Relaxed point defects in LuInO3 (Ibca)

Each is one defect in a periodic cell, named by the atoms that it adds and removes. Nearby atoms may have rearranged, and its site needn't be the most stable one. Unless it was free, the lattice is the bulk crystal's, which may come from another functional.

One O vacancy (In16Lu16O47, charge +2), relaxed in r2SCAN:
79
Lattice="0 -10.2191 0 0 0 10.2824 -10.3251 0 0" pbc="T T T"
In -2.611 -7.991 0.018
Lu -0.009 -5.083 0.038
In -2.589 -2.88 0.006
In -7.727 -2.256 0.031
Lu -5.16 -0.009 0.011
O -6.698 -8.893 0.933
O -3.692 -6.452 0.987
O -8.849 -3.761 0.999
O -1.466 -1.337 0.963
O -3.835 -9.216 1.445
O -0.99 -8.76 1.358
O -9.319 -6.612 1.351
O -6.507 -6.123 1.442
O -4.16 -3.643 1.351
O -6.186 -1.465 1.366
O -1.342 -4.1 1.476
O -9.015 -0.974 1.484
In -5.148 -7.642 2.186
In -10.323 -2.575 2.205
Lu -2.285 -0.016 2.54
Lu -8.057 -5.1 2.563
Lu -2.905 -5.119 2.58
Lu -7.423 -0.004 2.567
In 0 -7.674 2.929
In -5.168 -2.567 2.902
O -6.084 -8.783 3.703
O -1.339 -6.144 3.723
O -6.494 -4.112 3.691
O -3.835 -1.014 3.693
O -4.171 -6.585 3.791
O -9.324 -3.624 3.793
O -1.045 -1.531 3.751
O -8.941 -9.181 3.882
O -3.682 -3.767 4.144
O -1.459 -8.926 4.165
O -8.835 -6.443 4.156
O -6.658 -1.346 4.152
In -7.531 -7.878 4.947
Lu -0.073 -0.185 5.004
In -2.594 -7.383 5.132
Lu -10.317 -5.096 5.139
In -7.742 -2.87 5.142
Lu -5.171 -0.03 5.13
Lu -5.126 -5.08 5.151
In -2.621 -2.265 5.162
O -3.749 -8.884 6.13
O -6.61 -6.415 6.121
O -1.473 -3.782 6.135
O -8.865 -1.262 6.141
O -6.662 -9.143 6.508
O -0.879 -6.713 6.499
O -6.165 -3.617 6.498
O -4.164 -1.47 6.499
O -3.773 -6.136 6.586
O -8.987 -4.055 6.594
O -1.326 -0.997 6.595
In -5.169 -7.651 7.37
In -0.007 -2.554 7.405
Lu -7.418 -5.075 7.713
Lu -2.251 -5.107 7.719
Lu -7.975 -0.11 7.749
Lu -2.927 -0.002 7.713
In -5.13 -2.582 8.054
In -0.097 -7.57 8.226
O -1.355 -9.199 8.834
O -9.002 -6.076 8.842
O -3.81 -4.122 8.814
O -6.463 -1.024 8.816
O -4.181 -8.755 8.921
O -6.18 -6.573 8.906
O -1.003 -3.634 8.943
O -8.888 -8.841 9.045
O -9.289 -1.488 8.957
O -6.626 -3.758 9.301
O -3.691 -1.349 9.297
O -1.52 -6.417 9.352
In -7.748 -7.334 10.246
Lu -5.161 -5.11 10.278
Lu -0.009 -0.018 10.272

One Lu vacancy (In16Lu15O48, charge -3), loosely relaxed in r2SCAN:
79
Lattice="0 -10.2191 0 0 0 10.2824 -10.3251 0 0" pbc="T T T"
In -2.575 -2.869 -0.001
In -7.8 -2.205 0.027
O -6.629 -8.877 1
O -3.711 -6.48 0.966
O -8.836 -3.835 0.965
O -1.617 -1.466 1.127
O -6.109 -1.476 1.343
O -9.3 -6.581 1.354
O -4.163 -3.677 1.363
O -3.861 -9.251 1.463
O -1.202 -8.539 1.488
O -6.494 -6.118 1.457
O -1.328 -4.185 1.471
O -8.882 -1.178 1.598
In -5.152 -7.691 2.224
In -0.036 -2.513 2.173
Lu -2.189 -10.191 2.493
Lu -7.44 -0.017 2.541
Lu -2.913 -5.15 2.551
Lu -8.087 -5.108 2.554
In -0.011 -7.662 2.902
In -5.126 -2.535 2.902
O -8.985 -9.204 3.671
O -1.359 -6.104 3.729
O -6.491 -4.108 3.671
O -3.801 -0.981 3.689
O -6.163 -8.738 3.802
O -4.164 -6.593 3.798
O -9.345 -3.66 3.756
O -0.988 -1.467 3.82
O -6.609 -1.348 4.141
O -1.467 -8.878 4.23
O -8.855 -6.457 4.155
O -3.679 -3.775 4.15
Lu -5.162 -5.11 5.139
Lu 0 -5.11 5.139
In -7.761 -2.869 5.098
In -2.564 -2.212 5.122
Lu -5.161 -0.001 5.138
Lu 0.001 0 5.14
In -7.759 -8.008 5.154
In -2.562 -7.352 5.18
O -8.856 -1.342 6.048
O -3.714 -8.873 6.137
O -6.643 -6.446 6.128
O -1.469 -3.763 6.124
O -9.333 -8.752 6.458
O -0.977 -6.561 6.522
O -8.965 -4.117 6.549
O -6.159 -3.628 6.48
O -4.159 -1.482 6.476
O -6.521 -9.239 6.589
O -3.831 -6.112 6.606
O -1.339 -1.017 6.607
In -5.196 -7.685 7.375
In -10.311 -2.558 7.376
Lu -2.882 -10.203 7.738
Lu -7.411 -5.07 7.728
Lu -2.235 -5.114 7.724
Lu -8.134 -0.029 7.784
In -10.289 -7.71 8.106
In -5.172 -2.53 8.054
O -1.441 -9.044 8.681
O -8.995 -6.037 8.807
O -3.828 -4.102 8.82
O -9.121 -1.681 8.791
O -6.461 -0.969 8.813
O -4.216 -8.745 8.934
O -6.159 -6.544 8.915
O -1.023 -3.639 8.924
O -8.706 -8.754 9.151
O -1.488 -6.385 9.314
O -6.611 -3.741 9.313
O -3.693 -1.344 9.277
In -2.523 -8.016 10.251
In -7.747 -7.351 10.279
Lu -5.161 -5.11 10.28
Lu 0 -5.111 10.28
Lu -5.161 -0.001 10.28

One Lu vacancy (In16Lu15O48, charge -2, atomic moments summing to 0.9 μB), relaxed in r2SCAN:
79
Lattice="0 -10.2191 0 0 0 10.2824 -10.3251 0 0" pbc="T T T"
In -7.741 -7.342 -0.001
In -7.773 -2.22 0.048
O -6.631 -8.879 0.991
O -3.708 -6.478 0.969
O -8.833 -3.838 0.967
O -1.612 -1.466 1.137
O -6.105 -1.472 1.348
O -9.308 -6.589 1.352
O -4.162 -3.672 1.362
O -3.854 -9.243 1.459
O -1.215 -8.544 1.485
O -6.495 -6.117 1.457
O -1.326 -4.165 1.471
O -8.888 -1.169 1.576
In -5.157 -7.681 2.227
In -0.016 -2.522 2.184
Lu -2.209 -10.201 2.513
Lu -7.437 -0.017 2.543
Lu -8.081 -5.111 2.56
Lu -2.911 -5.142 2.553
In -10.324 -7.657 2.912
In -5.132 -2.542 2.908
O -8.988 -9.208 3.676
O -1.353 -6.11 3.719
O -6.493 -4.11 3.673
O -3.804 -0.984 3.688
O -6.165 -8.741 3.796
O -4.161 -6.589 3.794
O -9.34 -3.657 3.763
O -0.994 -1.464 3.815
O -3.681 -3.775 4.149
O -6.615 -1.347 4.145
O -1.466 -8.878 4.209
O -8.852 -6.457 4.158
In -7.748 -8.002 5.149
Lu -5.161 -5.11 5.139
Lu 0.001 -5.11 5.139
In -7.754 -2.872 5.104
In -2.575 -2.218 5.129
Lu -5.161 -0.001 5.139
Lu 0 -0.001 5.14
In -2.569 -7.349 5.174
O -3.708 -8.874 6.134
O -6.642 -6.445 6.128
O -1.471 -3.763 6.12
O -8.857 -1.344 6.069
O -9.329 -8.757 6.464
O -0.983 -6.564 6.515
O -6.162 -3.632 6.484
O -4.158 -1.48 6.482
O -6.518 -9.236 6.59
O -3.829 -6.11 6.604
O -8.971 -4.111 6.559
O -1.336 -1.013 6.604
In -5.19 -7.678 7.37
In 0 -2.564 7.366
Lu -2.887 -10.204 7.735
Lu -7.412 -5.079 7.725
Lu -2.241 -5.109 7.717
Lu -8.113 -0.021 7.763
In -10.308 -7.699 8.095
In -5.165 -2.54 8.051
O -1.435 -9.054 8.701
O -8.997 -6.057 8.808
O -3.827 -4.103 8.821
O -9.11 -1.675 8.795
O -6.469 -0.979 8.818
O -4.217 -8.748 8.93
O -6.16 -6.548 8.917
O -1.016 -3.63 8.926
O -8.711 -8.757 9.141
O -1.491 -6.383 9.31
O -6.613 -3.743 9.309
O -3.691 -1.342 9.287
In -2.549 -8.001 10.23
Lu -5.161 -5.11 10.28
Lu 0 -5.11 10.28
In -2.581 -2.878 10.279
Lu -5.161 -0.001 10.28

One In vacancy (In15Lu16O48, charge -3), loosely relaxed in r2SCAN:
79
Lattice="0 -10.2191 0 0 0 10.2824 -10.3251 0 0" pbc="T T T"
Lu -5.216 -10.17 0.013
In -2.581 -8.006 0.002
Lu -5.211 -5.163 0.03
In -2.581 -2.883 0.002
In -7.744 -2.235 0.002
O -3.66 -6.472 0.984
O -8.848 -3.757 0.968
O -1.461 -1.346 0.979
O -6.548 -8.948 1.1
O -1.004 -8.771 1.366
O -1.36 -4.104 1.438
O -4.137 -3.619 1.367
O -6.174 -1.506 1.358
O -3.79 -9.232 1.451
O -9.552 -6.406 1.505
O -8.989 -1.013 1.464
O -6.315 -5.934 1.696
In -5.224 -7.667 2.204
In -0.005 -2.586 2.206
Lu -8.088 -5.166 2.519
Lu -2.24 -0.019 2.549
Lu -7.404 -10.2 2.553
Lu -2.924 -5.128 2.551
In -0.024 -7.649 2.922
In -5.181 -2.577 2.912
O -9.006 -9.223 3.669
O -1.367 -6.09 3.734
O -6.547 -4.056 3.74
O -3.821 -1.014 3.69
O -6.16 -8.754 3.845
O -4.153 -6.614 3.784
O -9.347 -3.654 3.774
O -1.007 -1.49 3.786
O -1.487 -8.886 4.152
O -8.846 -6.464 4.197
O -3.698 -3.779 4.156
O -6.625 -1.326 4.173
In -7.744 -8.003 5.144
In -2.581 -7.334 5.143
Lu -5.193 -5.13 5.119
In -7.744 -2.878 5.143
In -2.581 -2.254 5.144
Lu -0.002 -0.004 5.135
Lu -10.294 -5.13 5.167
Lu -5.161 -0.004 5.152
O -3.677 -8.885 6.135
O -6.641 -6.464 6.09
O -1.465 -3.78 6.13
O -8.86 -1.326 6.114
O -9.328 -8.754 6.443
O -1.009 -6.615 6.503
O -8.941 -4.056 6.548
O -6.142 -3.655 6.512
O -4.155 -1.49 6.499
O -6.482 -9.222 6.618
O -3.795 -6.09 6.551
O -1.342 -1.014 6.598
In -5.139 -7.649 7.365
In -10.307 -2.577 7.375
Lu -8.083 -10.199 7.735
Lu -2.239 -5.128 7.735
Lu -2.923 -0.019 7.736
Lu -7.4 -5.167 7.768
In -10.264 -7.667 8.083
In -5.158 -2.586 8.08
O -9.172 -5.934 8.592
O -1.374 -9.233 8.835
O -5.935 -6.406 8.782
O -3.803 -4.104 8.848
O -6.499 -1.013 8.822
O -4.159 -8.771 8.92
O -1.025 -3.619 8.919
O -9.314 -1.505 8.928
O -8.939 -8.947 9.188
O -1.502 -6.472 9.303
O -6.64 -3.758 9.319
O -3.701 -1.347 9.307
Lu -10.271 -10.169 10.273
Lu -10.275 -5.162 10.257

One In vacancy (In15Lu16O48, charge -2, atomic moments summing to 0.9 μB), relaxed in r2SCAN:
79
Lattice="0 -10.2191 0 0 0 10.2824 -10.3251 0 0" pbc="T T T"
Lu -10.281 -10.177 0.003
Lu -5.205 -10.18 0
In -2.582 -7.999 0.002
Lu -5.204 -5.151 0.024
In -2.582 -2.881 0.002
In -7.743 -2.231 0.002
O -3.671 -6.47 0.985
O -8.848 -3.756 0.97
O -1.461 -1.344 0.979
O -6.546 -8.935 1.089
O -3.799 -9.234 1.449
O -1.008 -8.766 1.367
O -1.355 -4.101 1.438
O -4.142 -3.623 1.365
O -6.169 -1.49 1.356
O -9.549 -6.407 1.498
O -8.986 -1.01 1.464
O -6.338 -5.953 1.684
In -5.2 -7.674 2.216
In -0.003 -2.58 2.211
Lu -8.102 -5.156 2.53
Lu -7.409 -10.204 2.56
Lu -2.918 -5.123 2.553
Lu -2.244 -0.02 2.555
In -0.024 -7.658 2.927
In -5.175 -2.57 2.909
O -9.002 -9.223 3.673
O -1.364 -6.097 3.73
O -6.539 -4.069 3.72
O -3.822 -1.013 3.69
O -6.16 -8.759 3.834
O -4.152 -6.608 3.782
O -9.34 -3.653 3.78
O -1.007 -1.489 3.785
O -1.484 -8.889 4.154
O -8.851 -6.467 4.191
O -3.698 -3.778 4.154
O -6.629 -1.335 4.167
In -7.744 -8.001 5.143
In -2.581 -7.34 5.143
Lu -5.186 -5.129 5.12
In -7.744 -2.881 5.143
In -2.581 -2.254 5.143
Lu -0.001 -0.01 5.136
Lu -10.302 -5.129 5.166
Lu -5.162 -0.009 5.152
O -3.678 -8.888 6.133
O -6.637 -6.467 6.095
O -1.465 -3.778 6.133
O -8.856 -1.334 6.119
O -9.329 -8.758 6.453
O -1.009 -6.609 6.504
O -6.148 -3.654 6.506
O -4.155 -1.49 6.502
O -6.485 -9.223 6.614
O -3.799 -6.097 6.556
O -8.949 -4.07 6.567
O -1.34 -1.013 6.598
In -5.139 -7.659 7.359
In -10.312 -2.571 7.379
Lu -8.078 -10.203 7.728
Lu -2.246 -5.123 7.734
Lu -2.919 -0.019 7.731
Lu -7.384 -5.157 7.757
In -10.287 -7.674 8.072
In -5.16 -2.581 8.075
O -9.151 -5.95 8.603
O -1.365 -9.233 8.838
O -5.937 -6.407 8.787
O -6.501 -1.011 8.822
O -4.156 -8.767 8.92
O -3.808 -4.101 8.85
O -1.021 -3.623 8.922
O -9.317 -1.489 8.931
O -8.939 -8.934 9.198
O -1.492 -6.47 9.302
O -6.641 -3.757 9.318
O -3.701 -1.343 9.307
Lu -10.285 -5.15 10.263

One interstitial O atom (In16Lu16O49, charge -2), loosely relaxed in r2SCAN:
81
Lattice="0 -10.2191 0 0 0 10.2824 -10.3251 0 0" pbc="T T T"
Lu -0.019 -10.216 0.036
In -7.722 -7.361 0.032
Lu -5.161 -5.154 0.015
Lu -0.022 -5.129 0.018
In -2.59 -2.873 0.013
O -6.604 -8.903 0.983
O -3.67 -6.482 0.989
O -8.868 -3.782 0.985
O -1.483 -1.342 0.985
O -3.742 -9.338 1.209
O -4.183 -3.655 1.343
O -6.189 -1.501 1.334
O -0.989 -8.726 1.372
O -9.32 -6.587 1.363
O -6.497 -6.135 1.464
O -1.347 -4.103 1.454
O -8.99 -1.018 1.456
In -0.042 -2.529 2.236
In -5.038 -7.769 2.312
Lu -7.415 -10.218 2.575
Lu -8.068 -5.12 2.569
Lu -2.953 -5.085 2.587
Lu -2.327 -10.074 2.697
In -10.305 -7.676 2.937
In -5.181 -2.572 2.909
O -3.797 -1.179 3.628
O -8.99 -9.26 3.677
O -3.74 -8.798 3.704
O -4.328 -6.321 3.727
O -1.379 -6.113 3.661
O -6.541 -4.073 3.694
O -6.353 -8.684 3.764
O -9.341 -3.629 3.781
O -0.999 -1.444 3.81
O -6.601 -1.305 4.143
O -8.869 -6.441 4.163
O -3.679 -3.781 4.204
O -1.247 -8.823 4.273
Lu -4.996 -10.042 4.969
In -2.702 -7.424 5.012
Lu -0.044 -5.123 5.127
In -7.739 -2.836 5.123
In -2.583 -2.235 5.138
In -7.761 -7.98 5.157
Lu -5.187 -5.057 5.172
Lu -10.283 -0.028 5.158
O -1.475 -3.768 6.14
O -6.667 -6.427 6.152
O -8.817 -1.359 6.17
O -3.644 -8.849 6.31
O -9.296 -8.748 6.521
O -1.023 -6.584 6.477
O -6.22 -3.599 6.518
O -4.143 -1.44 6.458
O -6.473 -9.213 6.561
O -3.85 -6.106 6.574
O -9.007 -4.119 6.585
O -1.316 -1.021 6.623
In -5.171 -7.672 7.376
In -10.321 -2.568 7.389
Lu -8.039 -10.21 7.705
Lu -7.433 -5.101 7.726
Lu -2.262 -5.141 7.684
Lu -2.911 -0.024 7.732
In -0.012 -7.666 8.035
In -5.148 -2.552 8.016
O -1.321 -9.226 8.826
O -9.001 -6.116 8.837
O -3.831 -4.133 8.817
O -6.516 -1.048 8.792
O -4.202 -8.758 8.922
O -6.185 -6.585 8.928
O -1.009 -3.663 8.931
O -9.327 -1.468 8.939
O -8.84 -8.879 9.31
O -1.48 -6.465 9.286
O -6.63 -3.786 9.311
O -3.713 -1.391 9.273
Lu -5.183 -0.029 10.247
In -2.588 -8.016 10.253
In -7.754 -2.251 10.278

One interstitial O atom (In16Lu16O49, charge -1, atomic moments summing to 0.9 μB), loosely relaxed in r2SCAN:
81
Lattice="0 -10.2191 0 0 0 10.2824 -10.3251 0 0" pbc="T T T"
In -7.736 -7.353 0.02
Lu -0.017 -5.122 0.015
In -2.589 -2.872 0.007
Lu -0.015 0 0.022
O -6.609 -8.887 0.982
O -3.689 -6.485 0.997
O -8.866 -3.779 0.985
O -1.483 -1.344 0.982
O -3.8 -9.295 1.322
O -4.177 -3.658 1.339
O -6.188 -1.492 1.333
O -1.01 -8.739 1.377
O -9.326 -6.588 1.362
O -6.507 -6.114 1.454
O -1.349 -4.104 1.457
O -8.998 -1.015 1.454
In -0.03 -2.542 2.233
In -5.115 -7.692 2.291
Lu -8.077 -5.113 2.572
Lu -2.945 -5.088 2.582
Lu -7.426 -0.002 2.564
Lu -2.265 -10.155 2.67
In -10.311 -7.671 2.931
In -5.185 -2.584 2.898
O -3.798 -1.191 3.622
O -8.998 -9.247 3.68
O -3.712 -8.866 3.672
O -1.37 -6.115 3.668
O -6.531 -4.085 3.695
O -6.317 -8.698 3.759
O -4.287 -6.381 3.759
O -9.336 -3.628 3.784
O -0.989 -1.456 3.812
O -6.614 -1.312 4.135
O -8.867 -6.446 4.16
O -3.676 -3.797 4.2
O -1.302 -8.836 4.267
Lu -5.041 -10.112 4.986
In -2.648 -7.353 5.055
Lu -0.024 -5.113 5.135
In -7.74 -2.844 5.127
In -2.582 -2.252 5.14
In -7.759 -7.98 5.155
Lu -5.183 -5.061 5.175
Lu -10.284 -0.028 5.166
O -6.659 -6.434 6.148
O -1.471 -3.769 6.141
O -3.658 -8.842 6.223
O -8.821 -1.353 6.162
O -9.299 -8.746 6.516
O -1.013 -6.576 6.487
O -6.209 -3.602 6.516
O -4.149 -1.437 6.457
O -6.466 -9.22 6.558
O -3.84 -6.113 6.586
O -9.001 -4.113 6.59
O -1.322 -1.018 6.619
In -5.176 -7.669 7.374
In -10.32 -2.566 7.39
Lu -8.044 -10.208 7.705
Lu -7.432 -5.103 7.723
Lu -2.257 -5.128 7.697
Lu -2.909 -0.015 7.715
In -0.008 -7.664 8.042
In -5.151 -2.546 8.021
O -1.333 -9.218 8.83
O -9 -6.114 8.835
O -3.832 -4.117 8.812
O -6.508 -1.029 8.803
O -4.174 -8.762 8.927
O -6.179 -6.59 8.926
O -1.008 -3.654 8.934
O -9.323 -1.465 8.934
O -8.845 -8.879 9.308
O -1.483 -6.46 9.295
O -6.634 -3.779 9.305
O -3.702 -1.366 9.276
In -2.583 -8.001 10.271
Lu -5.163 -5.137 10.28
In -7.758 -2.25 10.277
Lu -5.19 -0.029 10.256

One interstitial Lu atom (In16Lu17O48, charge +3), loosely relaxed in r2SCAN:
81
Lattice="0 -10.2191 0 0 0 10.2824 -10.3251 0 0" pbc="T T T"
O -1.375 -1.436 0.86
O -6.667 -8.83 0.972
O -3.727 -6.45 0.96
O -8.839 -3.761 0.97
O -9.352 -6.591 1.344
O -6.594 -5.993 1.332
O -4.141 -3.633 1.339
O -6.151 -1.446 1.338
O -1.029 -8.83 1.378
O -1.332 -4.134 1.466
O -8.978 -0.997 1.453
O -3.849 -9.197 1.644
In -5.358 -7.487 1.986
In -10.273 -2.596 2.19
Lu -2.12 -0.233 2.376
Lu -8.111 -5.101 2.567
Lu -2.895 -5.111 2.552
Lu -7.428 -0.002 2.558
In -0.011 -7.661 2.887
In -5.187 -2.587 2.872
O -9 -9.191 3.68
O -4.162 -6.713 3.747
O -1.341 -6.122 3.736
O -6.483 -4.17 3.669
O -1.009 -1.495 3.743
O -6.081 -8.846 3.834
O -9.321 -3.634 3.771
O -3.883 -0.885 3.804
Lu -3.933 -8.886 3.891
O -1.664 -8.881 4.147
O -3.691 -3.746 4.117
O -6.705 -1.441 4.086
O -8.858 -6.456 4.152
Lu -10.277 -5.057 5.136
In -7.786 -2.938 5.127
In -2.562 -2.246 5.149
Lu -0.001 -0.011 5.125
In -7.778 -7.969 5.169
Lu -5.15 -5.089 5.153
In -2.336 -7.175 5.367
Lu -5.507 -0.435 5.501
O -3.789 -8.939 6.052
O -6.6 -6.452 6.104
O -1.462 -3.765 6.112
O -8.823 -1.315 6.086
O -9.378 -8.755 6.485
O -6.138 -3.593 6.459
O -6.562 -9.194 6.631
O -0.85 -6.479 6.593
O -3.759 -6.142 6.59
O -8.971 -4.078 6.601
O -4.093 -1.565 6.587
O -1.332 -0.994 6.579
In -5.171 -7.663 7.376
In -10.316 -2.541 7.367
Lu -8.136 -10.207 7.735
Lu -7.404 -5.099 7.692
Lu -2.209 -5.061 7.749
Lu -2.891 -0.018 7.744
In -10.297 -7.664 8.099
In -5.162 -2.579 8.118
O -1.334 -9.207 8.833
O -8.972 -6.092 8.809
O -3.81 -4.096 8.805
O -6.476 -0.964 8.784
O -4.135 -8.742 8.939
O -6.147 -6.567 8.909
O -0.981 -3.629 8.92
O -9.302 -1.476 8.916
O -8.85 -8.863 9.298
O -1.467 -6.443 9.319
O -6.639 -3.743 9.269
O -3.675 -1.319 9.356
In -7.787 -7.297 10.221
Lu -5.157 -5.059 10.224
In -2.569 -2.919 10.248
Lu -10.275 -0.005 10.243
Lu -5.176 -10.206 10.267
In -2.562 -7.968 10.281
Lu -10.308 -5.096 10.269
In -7.739 -2.23 10.274

One interstitial Lu atom (In16Lu17O48, charge +2, atomic moments summing to 0.7 μB), loosely relaxed in r2SCAN:
81
Lattice="0 -10.2191 0 0 0 10.2824 -10.3251 0 0" pbc="T T T"
In -2.562 -7.97 0.002
O -1.371 -1.435 0.86
O -6.672 -8.831 0.973
O -3.728 -6.446 0.959
O -8.841 -3.762 0.968
O -9.351 -6.59 1.339
O -6.603 -5.975 1.312
O -4.14 -3.638 1.338
O -6.152 -1.446 1.338
O -1.028 -8.833 1.369
O -1.332 -4.135 1.467
O -8.978 -0.994 1.455
O -3.853 -9.202 1.648
In -5.372 -7.472 1.998
In -10.272 -2.595 2.191
Lu -2.123 -0.23 2.378
Lu -8.108 -5.101 2.566
Lu -2.896 -5.119 2.554
Lu -7.424 0 2.56
In -0.012 -7.665 2.881
In -5.181 -2.584 2.873
O -9 -9.195 3.676
O -1.33 -6.117 3.723
O -6.48 -4.172 3.668
O -1.008 -1.501 3.741
O -4.157 -6.707 3.758
O -9.314 -3.632 3.77
O -3.882 -0.883 3.805
O -6.083 -8.86 3.857
Lu -3.935 -8.875 3.9
O -1.656 -8.9 4.131
O -8.859 -6.454 4.147
O -3.69 -3.752 4.117
O -6.705 -1.441 4.084
Lu -10.278 -5.054 5.129
In -7.78 -2.939 5.129
In -2.564 -2.244 5.145
Lu -0.005 -0.01 5.118
In -7.773 -7.971 5.164
Lu -5.145 -5.099 5.152
In -2.327 -7.178 5.374
Lu -5.516 -0.435 5.509
O -3.803 -8.955 6.058
O -6.601 -6.452 6.108
O -1.46 -3.762 6.113
O -8.827 -1.316 6.087
O -9.378 -8.758 6.48
O -6.136 -3.599 6.458
O -6.566 -9.196 6.646
O -0.835 -6.461 6.595
O -3.769 -6.133 6.61
O -8.971 -4.08 6.6
O -4.09 -1.567 6.583
O -1.331 -0.99 6.579
In -5.169 -7.665 7.381
In -10.317 -2.54 7.366
Lu -8.139 -10.211 7.734
Lu -7.403 -5.1 7.69
Lu -2.21 -5.06 7.746
Lu -2.894 -0.016 7.74
In -10.301 -7.664 8.093
In -5.164 -2.573 8.113
O -1.33 -9.212 8.827
O -8.974 -6.09 8.806
O -3.808 -4.089 8.804
O -6.479 -0.96 8.792
O -4.134 -8.745 8.946
O -6.151 -6.567 8.91
O -0.982 -3.627 8.923
O -9.301 -1.478 8.919
O -8.853 -8.863 9.293
O -1.468 -6.443 9.316
O -6.638 -3.744 9.265
O -3.677 -1.318 9.352
In -7.788 -7.296 10.219
Lu -5.152 -5.059 10.218
Lu -10.276 -0.004 10.243
Lu -5.17 -10.203 10.278
Lu -10.311 -5.098 10.269
In -2.571 -2.916 10.252
In -7.735 -2.229 10.276

One interstitial In atom (In17Lu16O48, charge +3), loosely relaxed in r2SCAN:
81
Lattice="0 -10.2191 0 0 0 10.2824 -10.3251 0 0" pbc="T T T"
In -2.563 -7.966 0.006
O -1.376 -1.436 0.859
O -6.669 -8.836 0.967
O -3.734 -6.458 0.974
O -8.839 -3.762 0.97
O -9.35 -6.591 1.344
O -6.59 -6.001 1.343
O -4.144 -3.637 1.342
O -6.153 -1.447 1.341
O -1.026 -8.825 1.376
O -1.334 -4.137 1.468
O -8.979 -0.998 1.454
O -3.849 -9.201 1.652
In -5.363 -7.502 2.016
In -10.275 -2.599 2.193
Lu -2.112 -0.227 2.384
Lu -8.109 -5.103 2.567
Lu -2.895 -5.118 2.553
Lu -7.429 -0.001 2.551
In -0.012 -7.658 2.886
In -5.19 -2.585 2.871
O -8.994 -9.188 3.682
O -1.345 -6.129 3.737
O -6.484 -4.164 3.67
O -1.003 -1.498 3.746
O -6.058 -8.832 3.808
O -4.147 -6.73 3.763
O -9.318 -3.636 3.774
O -3.861 -0.864 3.796
In -3.904 -8.888 3.873
O -1.676 -8.892 4.137
O -3.696 -3.737 4.113
O -6.696 -1.428 4.092
O -8.859 -6.455 4.15
Lu -10.281 -5.062 5.137
In -7.781 -2.932 5.131
Lu -10.324 -0.012 5.127
In -7.777 -7.964 5.168
Lu -5.152 -5.089 5.154
In -2.56 -2.243 5.151
In -2.368 -7.18 5.361
Lu -5.481 -0.387 5.467
O -3.774 -8.912 6.036
O -6.606 -6.449 6.105
O -1.466 -3.766 6.113
O -8.83 -1.315 6.087
O -9.373 -8.755 6.484
O -6.14 -3.608 6.464
O -6.556 -9.187 6.626
O -0.866 -6.49 6.586
O -3.772 -6.128 6.597
O -8.974 -4.08 6.601
O -4.106 -1.55 6.573
O -1.333 -0.994 6.582
In -5.172 -7.653 7.377
In -10.317 -2.545 7.368
Lu -8.124 -10.209 7.733
Lu -7.411 -5.099 7.696
Lu -2.215 -5.065 7.748
Lu -2.894 -0.012 7.741
In -10.301 -7.664 8.096
In -5.164 -2.576 8.107
O -1.336 -9.207 8.836
O -8.977 -6.096 8.81
O -3.814 -4.094 8.81
O -6.476 -0.965 8.794
O -4.135 -8.74 8.937
O -6.153 -6.568 8.911
O -0.983 -3.63 8.922
O -9.3 -1.474 8.913
O -8.849 -8.866 9.292
O -1.471 -6.444 9.321
O -6.639 -3.746 9.272
O -3.676 -1.317 9.347
In -7.786 -7.302 10.224
Lu -5.161 -5.067 10.231
Lu -10.273 -0.004 10.243
Lu -5.178 -10.205 10.269
Lu -10.31 -5.099 10.271
In -2.573 -2.917 10.251
In -7.74 -2.232 10.272

One interstitial In atom (In17Lu16O48, charge +1), loosely relaxed in r2SCAN:
81
Lattice="0 -10.2191 0 0 0 10.2824 -10.3251 0 0" pbc="T T T"
In -2.572 -7.992 0.009
O -1.376 -1.43 0.867
O -6.668 -8.84 0.97
O -3.73 -6.454 0.962
O -8.846 -3.77 0.968
O -9.348 -6.589 1.347
O -6.604 -5.986 1.316
O -4.15 -3.643 1.333
O -6.159 -1.453 1.338
O -0.999 -8.823 1.354
O -3.804 -9.253 1.541
O -1.34 -4.134 1.466
O -8.976 -1.002 1.455
In -5.371 -7.484 2.044
In -10.28 -2.598 2.191
Lu -2.106 -0.197 2.405
Lu -8.104 -5.101 2.572
Lu -2.919 -5.119 2.56
Lu -7.419 0.001 2.56
In -0.012 -7.67 2.892
In -5.169 -2.569 2.877
O -8.99 -9.207 3.674
O -1.342 -6.111 3.711
O -6.494 -4.144 3.675
O -0.988 -1.512 3.749
O -4.22 -6.595 3.758
O -9.317 -3.633 3.773
O -3.852 -0.896 3.768
O -6.129 -8.821 3.857
In -3.916 -8.831 3.87
O -1.568 -8.907 4.126
O -3.691 -3.742 4.124
O -6.693 -1.415 4.103
O -8.864 -6.448 4.151
Lu -10.298 -5.061 5.124
In -7.772 -2.927 5.132
In -2.564 -2.235 5.139
Lu -10.313 -0.018 5.122
In -7.768 -7.969 5.16
Lu -5.152 -5.084 5.16
In -2.367 -7.198 5.354
Lu -5.459 -0.345 5.454
O -3.771 -8.934 6.095
O -6.611 -6.444 6.119
O -1.467 -3.761 6.122
O -8.83 -1.332 6.103
O -9.363 -8.759 6.483
O -6.161 -3.601 6.479
O -0.859 -6.474 6.583
O -3.787 -6.109 6.625
O -8.981 -4.092 6.596
O -4.109 -1.553 6.562
O -1.326 -0.998 6.582
O -6.553 -9.198 6.659
In -5.161 -7.662 7.383
In -10.32 -2.551 7.371
Lu -7.412 -5.104 7.695
Lu -2.217 -5.069 7.747
Lu -8.124 0 7.731
Lu -2.888 -0.024 7.742
In -10.306 -7.669 8.083
In -5.171 -2.568 8.099
O -1.32 -9.222 8.816
O -8.984 -6.095 8.811
O -3.814 -4.09 8.804
O -6.492 -0.978 8.804
O -4.137 -8.756 8.935
O -6.16 -6.573 8.913
O -0.984 -3.636 8.93
O -9.301 -1.485 8.92
O -8.849 -8.869 9.29
O -1.475 -6.455 9.316
O -6.639 -3.755 9.273
O -3.687 -1.336 9.331
In -7.786 -7.304 10.227
Lu -5.15 -5.076 10.223
Lu -10.278 -0.007 10.245
Lu -5.166 -10.208 10.276
Lu 0.001 -5.112 10.28
In -2.578 -2.913 10.259
In -7.734 -2.235 10.279
